Relaxed structures from a DFT study of Si at the (21-31) twin boundary in hcp Ru

They can include metastable forms and reference structures, such as a clean host or a free molecule. Learned potentials proposed many of the starting structures, and made any amorphous part.

A slab (Ru167Si, net moment 8.9 μB), relaxed in r2SCAN with the first 24 atoms held:
168
Lattice="8.6692 6.1701 0 -6.474 6.1701 0 0 0 36.56" pbc="T T F"
Ru -3.426 5.297 16.71
Ru 1.621 5.297 16.71
Ru 6.669 5.297 16.71
Ru -2.357 2.965 16.772
Ru 2.691 2.965 16.772
Ru 1.265 9.135 16.772
Ru 0.242 3.263 17.549
Ru -1.184 9.433 17.549
Ru 3.864 9.433 17.549
Ru -5.107 6.9 17.895
Ru -0.059 6.9 17.895
Ru 4.989 6.9 17.895
Ru -2.416 6.271 18.692
Ru 2.632 6.271 18.692
Ru 7.679 6.271 18.692
Ru -1.924 2.556 19.03
Ru 3.123 2.556 19.03
Ru 1.697 8.726 19.03
Ru -0.541 4.71 19.712
Ru 4.506 4.71 19.712
Ru 3.08 10.88 19.712
Ru 0.541 2.297 19.809
Ru -0.885 8.467 19.809
Ru 4.162 8.467 19.809
Ru -5.607 5.982 6.497
Ru -0.559 5.982 6.497
Ru 4.488 5.982 6.497
Ru 0.576 3.576 6.624
Ru -0.851 9.746 6.624
Ru 4.197 9.746 6.624
Ru -1.929 3.941 7.256
Ru 3.119 3.941 7.256
Ru 1.692 10.111 7.256
Ru -0.891 1.531 7.42
Ru -2.317 7.701 7.42
Ru 2.73 7.701 7.42
Ru 1.646 1.753 8.11
Ru 0.22 7.923 8.11
Ru 5.267 7.923 8.11
Ru -3.785 5.565 8.199
Ru 1.263 5.565 8.199
Ru 6.31 5.565 8.199
Ru -1.262 5.819 8.944
Ru 3.785 5.819 8.944
Ru 2.359 11.989 8.944
Ru -0.165 3.411 9.081
Ru -1.591 9.581 9.081
Ru 3.457 9.581 9.081
Ru -2.7 3.725 9.815
Ru 2.347 3.725 9.815
Ru 0.921 9.895 9.815
Ru -3.04 7.487 9.978
Ru 2.008 7.486 9.979
Ru 7.055 7.486 9.979
Ru 0.909 1.616 10.702
Ru -0.517 7.786 10.702
Ru 4.53 7.786 10.702
Ru -4.491 5.386 10.828
Ru 0.556 5.386 10.828
Ru 5.604 5.386 10.828
Ru -1.967 5.671 11.559
Ru 3.081 5.671 11.559
Ru 1.655 11.841 11.559
Ru -0.89 3.261 11.707
Ru 4.158 3.261 11.707
Ru 2.732 9.431 11.707
Ru -3.419 3.569 12.402
Ru 1.629 3.568 12.402
Ru 0.202 9.738 12.402
Ru -3.765 7.316 12.572
Ru 1.283 7.316 12.572
Ru 6.331 7.316 12.572
Ru 0.184 1.429 13.315
Ru -1.242 7.599 13.315
Ru 3.806 7.599 13.315
Ru -5.232 5.205 13.444
Ru -0.184 5.205 13.444
Ru 4.863 5.205 13.444
Ru -2.7 5.505 14.168
Ru 2.348 5.505 14.168
Ru 7.395 5.505 14.168
Ru -1.617 3.084 14.281
Ru 3.431 3.084 14.281
Ru 2.004 9.254 14.281
Ru 0.881 3.382 14.972
Ru -0.545 9.553 14.972
Ru 4.503 9.553 14.972
Ru -4.456 7.173 15.224
Ru 0.592 7.173 15.223
Ru 5.639 7.173 15.224
Ru -0.496 1.285 15.956
Ru -0.885 5.07 16.049
Ru 4.163 5.07 16.049
Ru -1.922 7.455 15.956
Ru 3.125 7.455 15.956
Ru 2.737 11.239 16.049
Ru -3.024 4.407 20.52
Ru 2.025 4.406 20.515
Ru 0.597 10.577 20.519
Ru -4.126 6.784 20.628
Ru 0.924 6.785 20.628
Ru 5.971 6.786 20.627
Ru -0.169 0.355 21.377
Ru -1.596 6.526 21.375
Ru 3.453 6.526 21.376
Ru -1.253 2.748 21.598
Ru 3.794 2.747 21.593
Ru 2.368 8.918 21.594
Ru 1.266 2.452 22.275
Ru -0.159 8.624 22.278
Ru 4.887 8.623 22.28
Ru -4.869 4.862 22.374
Ru 0.177 4.86 22.361
Ru 5.226 4.863 22.37
Ru -2.345 4.566 23.118
Ru 2.7 4.564 23.108
Ru 1.276 10.734 23.111
Ru -3.411 6.968 23.262
Ru 1.639 6.969 23.257
Ru 6.682 6.967 23.26
Ru 0.538 0.504 23.985
Ru -0.886 6.672 23.978
Ru 4.16 6.676 23.986
Ru -1.961 9.093 24.15
Ru -0.542 2.923 24.152
Ru 3.085 9.098 24.15
Ru 1.989 2.622 24.857
Ru 0.57 8.789 24.86
Ru 5.609 8.792 24.864
Ru -4.139 5.029 25.001
Ru 0.907 5.028 24.984
Ru 5.963 5.03 24.99
Ru -1.615 4.745 25.741
Ru 3.443 4.738 25.713
Ru 2.011 10.909 25.734
Ru -2.68 7.138 25.858
Ru 2.361 7.125 25.883
Ru 7.413 7.145 25.869
Ru -5.202 6.843 26.586
Ru 4.893 6.841 26.59
Ru -0.172 6.854 26.58
Ru 0.174 3.076 26.731
Ru -1.244 9.262 26.747
Ru 3.798 9.248 26.756
Ru -2.348 2.763 27.483
Ru 2.729 2.759 27.45
Ru 1.63 5.21 27.531
Ru 1.276 8.953 27.482
Ru -3.411 5.17 27.627
Ru 6.665 5.178 27.625
Ru 4.113 4.932 28.348
Ru -0.855 4.912 28.426
Ru 2.726 11.09 28.354
Ru -0.531 1.115 28.453
Ru -1.951 7.287 28.452
Ru 3.098 7.281 28.477
Ru 5.612 7.039 29.148
Ru -4.462 7.052 29.139
Ru 0.552 7.088 29.13
Si 0.813 3.098 29.219
Ru -0.503 9.478 29.325
Ru 4.552 9.452 29.309
Ru 3.449 2.977 29.919
Ru 2.001 9.109 29.934
Ru -1.654 2.939 29.966
Ru 2.029 5.03 29.968
Ru -2.71 5.343 30.081
Ru 7.375 5.344 30.075

A slab (Ru168Si, net moment 1 μB), relaxed in r2SCAN with the first 24 atoms held:
169
Lattice="8.6692 6.1701 0 -6.474 6.1701 0 0 0 36.56" pbc="T T F"
Ru -3.426 5.297 16.71
Ru 1.621 5.297 16.71
Ru 6.669 5.297 16.71
Ru -2.357 2.965 16.772
Ru 2.691 2.965 16.772
Ru 1.265 9.135 16.772
Ru 0.242 3.263 17.549
Ru -1.184 9.433 17.549
Ru 3.864 9.433 17.549
Ru -5.107 6.9 17.895
Ru -0.059 6.9 17.895
Ru 4.989 6.9 17.895
Ru -2.416 6.271 18.692
Ru 2.632 6.271 18.692
Ru 7.679 6.271 18.692
Ru -1.924 2.556 19.03
Ru 3.123 2.556 19.03
Ru 1.697 8.726 19.03
Ru -0.541 4.71 19.712
Ru 4.506 4.71 19.712
Ru 3.08 10.88 19.712
Ru 0.541 2.297 19.809
Ru -0.885 8.467 19.809
Ru 4.162 8.467 19.809
Si 1.974 5.708 5.983
Ru 4.447 5.993 6.428
Ru -5.608 5.994 6.488
Ru -0.476 6.015 6.461
Ru 0.561 3.572 6.58
Ru -0.875 9.741 6.617
Ru 4.21 9.763 6.618
Ru -1.921 3.941 7.242
Ru 3.099 3.884 7.253
Ru 1.7 10.118 7.258
Ru -0.897 1.53 7.416
Ru -2.299 7.675 7.427
Ru 2.695 7.706 7.371
Ru 1.642 1.762 8.098
Ru 0.203 7.943 8.129
Ru 5.248 7.908 8.084
Ru -3.783 5.569 8.195
Ru 6.33 5.559 8.198
Ru 1.253 5.566 8.296
Ru -1.262 5.817 8.943
Ru 3.802 5.82 8.921
Ru 2.359 11.988 8.942
Ru -0.161 3.421 9.072
Ru -1.582 9.577 9.1
Ru 3.467 9.591 9.093
Ru -2.69 3.728 9.805
Ru 2.352 3.722 9.822
Ru 0.927 9.897 9.816
Ru -3.034 7.484 9.975
Ru 2.015 7.492 9.973
Ru 7.051 7.483 9.968
Ru 0.91 1.619 10.691
Ru -0.512 7.786 10.704
Ru 4.529 7.786 10.693
Ru -4.489 5.383 10.822
Ru 5.601 5.387 10.818
Ru 0.551 5.379 10.86
Ru -1.971 5.667 11.561
Ru 3.082 5.671 11.555
Ru 1.653 11.846 11.557
Ru -0.89 3.26 11.705
Ru 4.16 3.26 11.708
Ru 2.735 9.434 11.707
Ru -3.417 3.567 12.399
Ru 1.628 3.562 12.411
Ru 0.206 9.742 12.403
Ru -3.766 7.316 12.57
Ru 1.286 7.319 12.574
Ru 6.328 7.316 12.569
Ru 0.183 1.428 13.313
Ru -1.243 7.601 13.317
Ru 3.807 7.6 13.315
Ru -5.232 5.206 13.443
Ru -0.184 5.206 13.447
Ru 4.863 5.207 13.442
Ru -2.699 5.504 14.165
Ru 2.349 5.504 14.166
Ru 7.395 5.505 14.166
Ru -1.618 3.083 14.279
Ru 3.432 3.085 14.283
Ru 2.006 9.256 14.283
Ru 0.882 3.381 14.972
Ru -0.544 9.554 14.971
Ru 4.504 9.553 14.97
Ru -4.456 7.172 15.222
Ru 0.591 7.173 15.223
Ru 5.64 7.173 15.222
Ru -0.496 1.285 15.954
Ru 4.164 5.069 16.048
Ru -1.923 7.455 15.955
Ru 3.126 7.455 15.954
Ru 2.738 11.24 16.048
Ru -0.885 5.07 16.053
Ru -3.024 4.407 20.519
Ru 2.024 4.407 20.518
Ru 0.597 10.577 20.519
Ru -4.125 6.786 20.627
Ru 0.923 6.786 20.627
Ru 5.97 6.786 20.627
Ru -0.169 0.356 21.378
Ru -1.595 6.526 21.377
Ru 3.452 6.526 21.378
Ru -1.253 2.749 21.593
Ru 3.795 2.749 21.593
Ru 2.368 8.919 21.593
Ru 1.266 2.454 22.278
Ru -0.16 8.624 22.278
Ru 4.888 8.624 22.278
Ru -4.869 4.863 22.37
Ru 0.179 4.862 22.371
Ru 5.226 4.862 22.37
Ru -2.346 4.566 23.111
Ru 2.702 4.566 23.112
Ru 1.276 10.736 23.111
Ru -3.411 6.968 23.261
Ru 1.636 6.968 23.261
Ru 6.684 6.968 23.261
Ru 0.538 0.504 23.981
Ru -0.888 6.674 23.982
Ru 4.16 6.674 23.981
Ru -0.538 2.925 24.152
Ru -1.965 9.095 24.153
Ru 3.083 9.095 24.153
Ru 1.99 2.623 24.861
Ru 0.563 8.793 24.86
Ru 5.612 8.793 24.861
Ru -4.138 5.031 24.991
Ru 0.91 5.031 24.991
Ru 5.958 5.031 24.991
Ru -1.613 4.742 25.731
Ru 3.434 4.742 25.73
Ru 2.008 10.912 25.731
Ru -2.682 7.146 25.863
Ru 2.365 7.145 25.861
Ru 7.413 7.146 25.862
Ru -5.205 6.845 26.581
Ru -0.158 6.846 26.582
Ru 4.889 6.844 26.583
Ru 0.177 3.086 26.748
Ru -1.248 9.256 26.747
Ru 3.8 9.256 26.747
Ru -2.334 2.773 27.479
Ru 2.713 2.773 27.479
Ru 1.289 8.941 27.479
Ru -3.43 5.178 27.615
Ru 1.618 5.179 27.615
Ru 6.666 5.178 27.616
Ru -0.523 1.112 28.444
Ru -0.904 4.926 28.36
Ru 4.146 4.922 28.361
Ru -1.947 7.285 28.448
Ru 3.099 7.281 28.449
Ru 2.719 11.094 28.358
Ru -4.493 7.056 29.137
Ru 0.563 7.057 29.142
Ru 5.605 7.056 29.139
Ru 0.952 3.303 29.302
Ru -0.473 9.469 29.301
Ru 4.574 9.473 29.304
Ru -1.593 2.931 29.943
Ru 3.446 2.927 29.943
Ru 2.032 9.107 29.938
Ru -2.728 5.348 30.065
Ru 2.322 5.344 30.063
Ru 7.372 5.345 30.065

A slab (Ru167Si, net moment 0.7 μB), relaxed in r2SCAN with the first 24 atoms held:
168
Lattice="8.6692 6.1701 0 -6.474 6.1701 0 0 0 36.56" pbc="T T F"
Ru -3.426 5.297 16.71
Ru 1.621 5.297 16.71
Ru 6.669 5.297 16.71
Ru -2.357 2.965 16.772
Ru 2.691 2.965 16.772
Ru 1.265 9.135 16.772
Ru 0.242 3.263 17.549
Ru -1.184 9.433 17.549
Ru 3.864 9.433 17.549
Ru -5.107 6.9 17.895
Ru -0.059 6.9 17.895
Ru 4.989 6.9 17.895
Ru -2.416 6.271 18.692
Ru 2.632 6.271 18.692
Ru 7.679 6.271 18.692
Ru -1.924 2.556 19.03
Ru 3.123 2.556 19.03
Ru 1.697 8.726 19.03
Ru -0.541 4.71 19.712
Ru 4.506 4.71 19.712
Ru 3.08 10.88 19.712
Ru 0.541 2.297 19.809
Ru -0.885 8.467 19.809
Ru 4.162 8.467 19.809
Ru -5.609 5.988 6.495
Ru -0.561 5.984 6.496
Ru 4.49 5.985 6.495
Ru 0.568 3.568 6.617
Ru -0.846 9.749 6.623
Ru 4.199 9.741 6.618
Ru -1.928 3.945 7.256
Ru 3.121 3.941 7.257
Ru 1.694 10.115 7.255
Ru -0.901 1.529 7.425
Ru -2.319 7.7 7.419
Ru 2.723 7.699 7.423
Ru 1.646 1.754 8.111
Ru 0.218 7.919 8.11
Ru 5.265 7.921 8.115
Ru -3.785 5.567 8.197
Ru 1.265 5.563 8.197
Ru 6.312 5.565 8.199
Ru -1.263 5.82 8.944
Ru 3.785 5.819 8.943
Ru 2.359 11.989 8.944
Ru -0.166 3.413 9.081
Ru -1.591 9.58 9.082
Ru 3.456 9.583 9.082
Ru -2.703 3.725 9.814
Ru 2.346 3.725 9.814
Ru 0.92 9.895 9.815
Ru -3.04 7.487 9.978
Ru 2.007 7.486 9.977
Ru 7.056 7.487 9.979
Ru 0.91 1.617 10.702
Ru -0.517 7.786 10.703
Ru 4.53 7.786 10.702
Ru -4.491 5.386 10.828
Ru 0.556 5.385 10.829
Ru 5.604 5.386 10.828
Ru -1.967 5.671 11.559
Ru 3.081 5.671 11.559
Ru 1.655 11.841 11.559
Ru -0.89 3.261 11.706
Ru 4.158 3.261 11.706
Ru 2.732 9.43 11.706
Ru -3.419 3.569 12.402
Ru 1.629 3.568 12.402
Ru 0.202 9.738 12.402
Ru -3.765 7.316 12.571
Ru 1.283 7.316 12.572
Ru 6.33 7.316 12.572
Ru 0.184 1.429 13.315
Ru -1.242 7.599 13.315
Ru 3.805 7.599 13.315
Ru -5.233 5.206 13.444
Ru -0.184 5.205 13.444
Ru 4.863 5.206 13.444
Ru -2.7 5.505 14.168
Ru 2.348 5.504 14.168
Ru 7.395 5.505 14.168
Ru -1.617 3.085 14.282
Ru 3.431 3.084 14.281
Ru 2.005 9.255 14.281
Ru 0.882 3.383 14.972
Ru -0.545 9.553 14.972
Ru 4.503 9.553 14.972
Ru -4.456 7.173 15.223
Ru 0.591 7.173 15.223
Ru 5.639 7.173 15.223
Ru -0.497 1.285 15.956
Ru -0.885 5.069 16.049
Ru 4.163 5.069 16.049
Ru -1.922 7.455 15.956
Ru 3.125 7.455 15.956
Ru 2.737 11.24 16.049
Ru -3.025 4.407 20.518
Ru 2.024 4.406 20.517
Ru 0.597 10.577 20.519
Ru -4.125 6.786 20.629
Ru 0.923 6.785 20.626
Ru 5.971 6.785 20.627
Ru -0.169 0.355 21.38
Ru -1.596 6.525 21.377
Ru 3.452 6.526 21.378
Ru -1.254 2.75 21.593
Ru 3.795 2.747 21.593
Ru 2.369 8.92 21.594
Ru 1.267 2.452 22.282
Ru -0.16 8.624 22.278
Ru 4.888 8.623 22.279
Ru -4.869 4.861 22.371
Ru 0.177 4.861 22.369
Ru 5.227 4.862 22.37
Ru -2.346 4.566 23.113
Ru 2.702 4.566 23.105
Ru 1.276 10.736 23.114
Ru -3.41 6.968 23.263
Ru 1.636 6.97 23.262
Ru 6.684 6.968 23.262
Ru 0.538 0.504 23.982
Ru -0.888 6.67 23.983
Ru 4.162 6.679 23.979
Ru -0.539 2.923 24.152
Ru -1.961 9.091 24.151
Ru 3.083 9.097 24.153
Ru 1.986 2.619 24.857
Ru 0.565 8.795 24.865
Ru 5.609 8.793 24.862
Ru -4.138 5.033 24.999
Ru 0.912 5.03 24.986
Ru 5.957 5.029 24.991
Ru -1.611 4.741 25.738
Ru 3.438 4.739 25.723
Ru 2.005 10.908 25.73
Ru -2.675 7.142 25.872
Ru 2.36 7.145 25.866
Ru 7.418 7.145 25.863
Ru -5.199 6.848 26.605
Ru -0.154 6.845 26.579
Ru 4.893 6.845 26.586
Ru 0.175 3.082 26.747
Ru -1.239 9.258 26.744
Ru 3.795 9.255 26.747
Ru 2.71 2.791 27.412
Ru -2.34 2.771 27.479
Ru 1.294 8.938 27.487
Ru -3.435 5.177 27.624
Ru 1.614 5.194 27.588
Ru 6.666 5.17 27.626
Ru 4.141 4.931 28.303
Ru -0.534 1.112 28.448
Ru -0.895 4.912 28.361
Ru 2.728 11.106 28.371
Ru -1.942 7.296 28.49
Ru 3.102 7.268 28.456
Ru 0.566 7.053 29.147
Ru 5.61 7.054 29.147
Ru -4.51 7.057 29.153
Ru 0.976 3.334 29.312
Ru -0.473 9.46 29.313
Ru 4.568 9.462 29.304
Si 3.498 2.998 29.75
Ru -1.605 2.925 29.944
Ru 2.044 9.108 29.943
Ru -2.723 5.311 30.068
Ru 2.278 5.268 30.057
Ru 7.378 5.357 30.075

A slab (Ru167Si, net moment 0.6 μB), relaxed in r2SCAN with the first 24 atoms held:
168
Lattice="8.6692 6.1701 0 -6.474 6.1701 0 0 0 36.56" pbc="T T F"
Ru -3.426 5.297 16.71
Ru 1.621 5.297 16.71
Ru 6.669 5.297 16.71
Ru -2.357 2.965 16.772
Ru 2.691 2.965 16.772
Ru 1.265 9.135 16.772
Ru 0.242 3.263 17.549
Ru -1.184 9.433 17.549
Ru 3.864 9.433 17.549
Ru -5.107 6.9 17.895
Ru -0.059 6.9 17.895
Ru 4.989 6.9 17.895
Ru -2.416 6.271 18.692
Ru 2.632 6.271 18.692
Ru 7.679 6.271 18.692
Ru -1.924 2.556 19.03
Ru 3.123 2.556 19.03
Ru 1.697 8.726 19.03
Ru -0.541 4.71 19.712
Ru 4.506 4.71 19.712
Ru 3.08 10.88 19.712
Ru 0.541 2.297 19.809
Ru -0.885 8.467 19.809
Ru 4.162 8.467 19.809
Ru -5.608 5.984 6.496
Ru -0.558 5.985 6.494
Ru 4.486 5.988 6.494
Ru 0.581 3.579 6.623
Ru -0.849 9.741 6.618
Ru 4.19 9.738 6.617
Ru -1.927 3.941 7.257
Ru 3.12 3.945 7.255
Ru 1.693 10.114 7.256
Ru -0.892 1.53 7.419
Ru -2.324 7.699 7.423
Ru 2.721 7.699 7.425
Ru 1.645 1.749 8.11
Ru 0.218 7.922 8.115
Ru 5.268 7.924 8.111
Ru -3.783 5.563 8.197
Ru 1.264 5.565 8.199
Ru 6.31 5.567 8.197
Ru -1.262 5.818 8.943
Ru 3.785 5.819 8.943
Ru 2.359 11.99 8.944
Ru -0.164 3.41 9.082
Ru -1.591 9.583 9.081
Ru 3.455 9.583 9.081
Ru -2.701 3.725 9.815
Ru 2.347 3.724 9.815
Ru 0.919 9.895 9.815
Ru -3.04 7.486 9.977
Ru 2.008 7.486 9.979
Ru 7.056 7.487 9.978
Ru 0.909 1.616 10.703
Ru -0.517 7.786 10.702
Ru 4.531 7.787 10.702
Ru -4.492 5.385 10.828
Ru 0.557 5.385 10.828
Ru 5.604 5.386 10.828
Ru -1.967 5.671 11.559
Ru 3.081 5.671 11.559
Ru 1.655 11.841 11.559
Ru -0.89 3.26 11.706
Ru 4.158 3.26 11.706
Ru 2.732 9.431 11.706
Ru -3.419 3.568 12.402
Ru 1.629 3.568 12.402
Ru 0.202 9.739 12.402
Ru -3.765 7.316 12.572
Ru 1.282 7.316 12.572
Ru 6.331 7.316 12.571
Ru 0.184 1.429 13.315
Ru -1.242 7.599 13.315
Ru 3.806 7.599 13.315
Ru -5.232 5.205 13.444
Ru -0.184 5.205 13.444
Ru 4.863 5.205 13.444
Ru -2.7 5.504 14.168
Ru 2.348 5.505 14.168
Ru 7.395 5.505 14.168
Ru -1.617 3.084 14.281
Ru 3.431 3.084 14.281
Ru 2.004 9.254 14.281
Ru 0.881 3.382 14.972
Ru -0.545 9.553 14.972
Ru 4.503 9.553 14.972
Ru -4.456 7.173 15.223
Ru 0.592 7.173 15.223
Ru 5.639 7.173 15.223
Ru -0.496 1.285 15.957
Ru -0.885 5.07 16.049
Ru 4.163 5.07 16.049
Ru -1.922 7.455 15.956
Ru 3.125 7.455 15.956
Ru 2.737 11.239 16.049
Ru -3.024 4.407 20.52
Ru 2.025 4.406 20.515
Ru 0.597 10.577 20.518
Ru -4.126 6.784 20.628
Ru 0.924 6.786 20.628
Ru 5.971 6.786 20.628
Ru -0.169 0.355 21.377
Ru -1.596 6.526 21.375
Ru 3.453 6.526 21.377
Ru -1.253 2.748 21.598
Ru 3.794 2.747 21.593
Ru 2.368 8.918 21.594
Ru 1.266 2.452 22.275
Ru -0.159 8.624 22.278
Ru 4.887 8.623 22.28
Ru -4.869 4.862 22.374
Ru 0.177 4.86 22.362
Ru 5.226 4.862 22.37
Ru -2.345 4.566 23.118
Ru 2.7 4.564 23.108
Ru 1.276 10.735 23.11
Ru -3.411 6.968 23.262
Ru 1.639 6.969 23.257
Ru 6.682 6.967 23.259
Ru 0.538 0.503 23.985
Ru -0.886 6.672 23.978
Ru 4.16 6.676 23.985
Ru -0.542 2.924 24.152
Ru -1.961 9.093 24.151
Ru 3.085 9.098 24.15
Ru 1.989 2.622 24.857
Ru 0.57 8.79 24.861
Ru 5.61 8.792 24.864
Ru -4.138 5.029 25.001
Ru 0.907 5.029 24.983
Ru 5.963 5.03 24.991
Ru -1.614 4.745 25.742
Ru 3.443 4.739 25.714
Ru 2.011 10.908 25.733
Ru -2.679 7.139 25.858
Ru 2.362 7.125 25.882
Ru 7.413 7.145 25.869
Ru -5.201 6.843 26.586
Ru 4.892 6.84 26.591
Ru -0.172 6.855 26.58
Ru 0.174 3.076 26.731
Ru -1.245 9.263 26.748
Ru 3.797 9.249 26.756
Ru -2.347 2.764 27.484
Ru 2.728 2.759 27.453
Ru 1.63 5.213 27.528
Ru 1.276 8.952 27.48
Ru -3.409 5.168 27.627
Ru 6.662 5.177 27.627
Ru -0.531 1.114 28.449
Ru -0.848 4.909 28.426
Ru 4.11 4.931 28.354
Ru -1.953 7.284 28.45
Ru 2.725 11.089 28.352
Ru 3.096 7.281 28.476
Ru -4.466 7.043 29.134
Ru 5.603 7.037 29.142
Ru 0.549 7.091 29.129
Si 0.812 3.089 29.221
Ru -0.504 9.48 29.324
Ru 4.554 9.456 29.311
Ru 3.451 2.969 29.92
Ru 2.005 9.115 29.934
Ru -1.662 2.931 29.971
Ru 2.005 5.029 29.967
Ru -2.702 5.346 30.085
Ru 7.376 5.349 30.077
